Relaxed surfaces of PtTl2F6 (P-3m1)

Miller indices refer to the conventional cell with roughly a = 6.0 Å, c = 4.8 Å. A slab's termination, or an adsorbate's site, needn't be the most stable one. Unless it was free, the lattice is the bulk crystal's, which may come from another functional.

A (10-10) slab (18 F, 3 Pt and 6 Tl atoms), relaxed in r2SCAN:
27
Lattice="4.7657 0 0 0 5.9603 0 0 0 28.1648" pbc="T T F"
F 1.024 2.98 7.288
Tl 1.443 0 7.395
F 3.682 1.522 8.126
F 3.682 4.439 8.126
Pt 4.719 2.98 8.894
F 1.02 1.54 9.687
F 1.02 4.42 9.687
F 3.671 2.98 10.556
Tl 3.408 0 10.671
Tl 1.385 2.98 12.331
F 1.039 0 12.431
F 3.701 1.421 13.276
F 3.701 4.539 13.276
Pt 0 0 14.082
F 1.065 1.421 14.889
F 1.065 4.539 14.889
F 3.726 0 15.733
Tl 3.38 2.98 15.834
Tl 1.358 0 17.494
F 1.094 2.98 17.608
F 3.746 1.54 18.477
F 3.746 4.42 18.477
Pt 0.047 2.98 19.271
F 1.084 1.522 20.039
F 1.084 4.439 20.039
Tl 3.323 0 20.77
F 3.741 2.98 20.877

A (0001) slab (18 F, 3 Pt and 6 Tl atoms), relaxed in r2SCAN:
27
Lattice="5.9603 0 0 -2.9802 5.1618 0 0 0 26.7132" pbc="T T F"
Tl 0 3.441 7.372
F 1.403 0.81 7.536
F 4.557 0.81 7.536
F 2.98 3.541 7.536
Pt 0 0 8.599
F 0 1.657 9.646
F -1.545 4.333 9.646
F 1.545 4.333 9.646
Tl 2.98 1.721 9.945
Tl 0 3.441 11.991
F 1.418 0.819 12.297
F 4.542 0.819 12.297
F 2.98 3.524 12.297
Pt 0 0 13.357
F 0 1.638 14.416
F -1.562 4.343 14.416
F 1.562 4.343 14.416
Tl 2.98 1.721 14.723
Tl 0 3.441 16.768
F 1.435 0.828 17.067
F 4.525 0.828 17.067
F 2.98 3.505 17.067
Pt 0 0 18.114
F 0 1.62 19.177
F -1.577 4.352 19.177
F 1.577 4.352 19.177
Tl 2.98 1.721 19.341

A (10-12) slab (30 F, 5 Pt and 10 Tl atoms), relaxed in r2SCAN:
45
Lattice="5.9603 0 0 0 11.3705 0 0 0 25.6593" pbc="T T F"
F 1.538 8.992 7.334
F 4.423 8.992 7.334
Tl 0 6.679 8.06
F 2.98 6.825 8.318
Pt 2.98 8.75 8.599
F 2.98 10.681 8.886
Tl 0 10.709 9.01
F 1.403 4.306 9.332
F 4.557 4.306 9.332
F 1.518 8.458 9.882
F 4.443 8.458 9.882
Tl 2.98 1.913 10.223
F 0 2.072 10.274
Pt 0 3.99 10.63
F 0 5.916 10.949
Tl 2.98 6.094 11.132
F 1.555 10.992 11.535
F 4.405 10.992 11.535
F 1.427 3.659 11.931
F 4.533 3.659 11.931
Tl 0 8.529 12.326
F 2.98 8.743 12.584
Pt 2.98 10.679 12.83
F 2.98 1.244 13.075
Tl 0 1.458 13.333
F 1.427 6.328 13.728
F 4.533 6.328 13.728
F 1.555 10.366 14.125
F 4.405 10.366 14.125
Tl 2.98 3.893 14.528
F 0 4.071 14.71
Pt 0 5.997 15.029
F 0 7.915 15.385
Tl 2.98 8.074 15.437
F 1.518 1.529 15.777
F 4.443 1.529 15.777
F 1.403 5.681 16.327
F 4.557 5.681 16.327
Tl 0 10.649 16.649
F 2.98 10.677 16.773
Pt 2.98 1.237 17.06
F 2.98 3.162 17.342
Tl 0 3.308 17.6
F 1.538 0.995 18.325
F 4.423 0.995 18.325

A (10-11) slab (18 F, 3 Pt and 6 Tl atoms), relaxed in r2SCAN:
27
Lattice="5.9603 0 0 2.9802 7.0254 0 0 0 24.0676" pbc="T T F"
F 4.519 6.347 7.29
F 7.402 6.347 7.29
F 2.98 1.389 8.291
Tl 5.96 1.474 8.388
Pt 5.96 6.49 8.569
Tl 2.98 4.356 8.714
F 5.96 4.552 8.847
F 4.504 6.607 9.886
F 7.417 6.607 9.886
F 1.553 2.551 10.709
F 4.407 2.551 10.709
F 2.98 4.589 11.663
Tl 5.96 4.857 11.855
Pt 2.98 2.673 12.034
Tl 5.96 0.489 12.213
F 2.98 0.757 12.404
F 1.553 2.795 13.358
F 4.407 2.795 13.358
F 4.437 5.764 14.182
F 7.484 5.764 14.182
F 5.96 0.794 15.22
Tl 2.98 0.99 15.354
Pt 2.98 5.882 15.499
Tl 5.96 3.872 15.68
F 2.98 3.957 15.777
F 4.422 6.025 16.778
F 7.499 6.025 16.778

A (01-12) slab (30 F, 5 Pt and 10 Tl atoms), relaxed in r2SCAN:
45
Lattice="5.9603 0 0 0 11.3705 0 0 0 27.0218" pbc="T T F"
Tl 2.98 2.843 7.5
F 0 3.009 7.465
F 1.422 0.873 8.501
F 4.538 0.873 8.501
Pt 0 2.038 9.141
Tl 0 9.772 9.561
F 1.463 3.183 9.746
F 4.497 3.183 9.746
F 2.98 9.762 9.706
F 1.575 7.554 10.698
F 4.386 7.554 10.698
F 0 0.991 10.798
Tl 2.98 1.045 11.243
Pt 2.98 8.724 11.344
Tl 2.98 5.022 11.499
F 0 5.083 11.898
F 1.545 9.906 11.961
F 4.415 9.906 11.961
F 1.431 2.829 12.873
F 4.53 2.829 12.873
F 2.98 7.651 12.982
Tl 0 7.642 13.229
Pt 0 3.995 13.511
Tl 0 0.347 13.793
F 2.98 0.338 14.04
F 1.431 5.16 14.148
F 4.53 5.16 14.148
F 0 2.907 15.123
F 1.545 9.454 15.06
F 4.415 9.454 15.06
Tl 2.98 2.968 15.523
Pt 2.98 10.636 15.678
Tl 2.98 6.945 15.779
F 0 6.999 16.223
F 1.575 0.435 16.323
F 4.386 0.435 16.323
F 1.463 4.807 17.276
F 4.497 4.807 17.276
F 2.98 9.598 17.315
Tl 0 9.588 17.461
Pt 0 5.951 17.881
F 1.422 7.117 18.521
F 4.538 7.117 18.521
Tl 2.98 5.147 19.522
F 0 4.98 19.556

A (20-21) slab (30 F, 5 Pt and 10 Tl atoms), relaxed in r2SCAN:
45
Lattice="5.9603 0 0 2.9802 10.8393 0 0 0 25.9257" pbc="T T F"
F 1.538 1.161 7.308
F 4.423 1.161 7.308
F 2.98 3.429 7.606
Tl 5.96 3.614 7.692
Pt 2.98 1.707 8.473
Tl 2.98 10.618 9.253
F 5.96 10.793 9.367
F 1.523 5.377 9.493
F 4.437 5.377 9.493
F 1.522 2.246 9.681
F 4.439 2.246 9.681
F 2.98 7.652 9.733
Tl 5.96 7.899 9.971
Pt 2.98 5.938 10.653
Tl 5.96 3.915 11.58
F 2.98 4.234 11.616
F 4.406 9.567 11.749
F 7.515 9.567 11.749
F 4.418 6.509 11.857
F 7.503 6.509 11.857
F 5.96 0.971 12.001
Tl 2.98 1.308 12.067
Pt 2.98 10.114 12.963
Tl 5.96 8.08 13.859
F 2.98 8.417 13.925
F 1.438 2.879 14.068
F 4.523 2.879 14.068
F 4.406 10.66 14.177
F 7.515 10.66 14.177
F 5.96 5.154 14.31
Tl 2.98 5.473 14.346
Pt 5.96 3.449 15.273
Tl 2.98 1.489 15.955
F 5.96 1.736 16.193
F 4.502 7.142 16.245
F 7.419 7.142 16.245
F 1.457 4.011 16.433
F 4.503 4.011 16.433
F 5.96 9.435 16.559
Tl 2.98 9.609 16.673
Pt 5.96 7.681 17.453
Tl 2.98 5.774 18.233
F 5.96 5.959 18.32
F 4.518 8.227 18.617
F 7.403 8.227 18.617

A (02-21) slab (30 F, 5 Pt and 10 Tl atoms), relaxed in r2SCAN:
45
Lattice="5.9603 0 0 -2.9802 10.8393 0 0 0 27.8286" pbc="T T F"
F 0 3.95 7.408
Tl 2.98 3.809 7.544
F -1.468 5.477 9.109
F 1.468 5.477 9.109
Pt 0 4.204 9.331
F 1.423 2.889 9.528
F 4.538 2.889 9.528
Tl 2.98 7.87 9.657
F 0 8.208 9.702
F 0 4.388 11.278
F -1.456 9.676 11.437
F 1.456 9.676 11.437
Tl 2.98 4.49 11.636
Pt 0 8.398 11.624
Tl 0 1.256 11.701
F -1.444 7.087 11.815
F 1.444 7.087 11.815
F 2.98 1.654 11.971
F 0 8.539 13.584
F 1.55 3.048 13.733
F 4.411 3.048 13.733
Tl 2.98 8.763 13.837
Pt 2.98 1.732 13.914
Tl 0 5.541 13.992
F 1.55 0.417 14.096
F 4.411 0.417 14.096
F 2.98 5.765 14.245
F 2.98 1.811 15.858
F -1.536 7.218 16.014
F 1.536 7.218 16.014
Tl 0 2.209 16.128
Pt 2.98 5.906 16.204
Tl 0 9.814 16.192
F 1.524 4.628 16.392
F 4.436 4.628 16.392
F 2.98 9.916 16.551
F 2.98 6.096 18.127
Tl 0 6.435 18.171
F 1.423 0.576 18.3
F 4.538 0.576 18.3
Pt 2.98 10.1 18.497
F -1.512 8.827 18.719
F 1.512 8.827 18.719
Tl 0 10.495 20.285
F 2.98 10.354 20.42
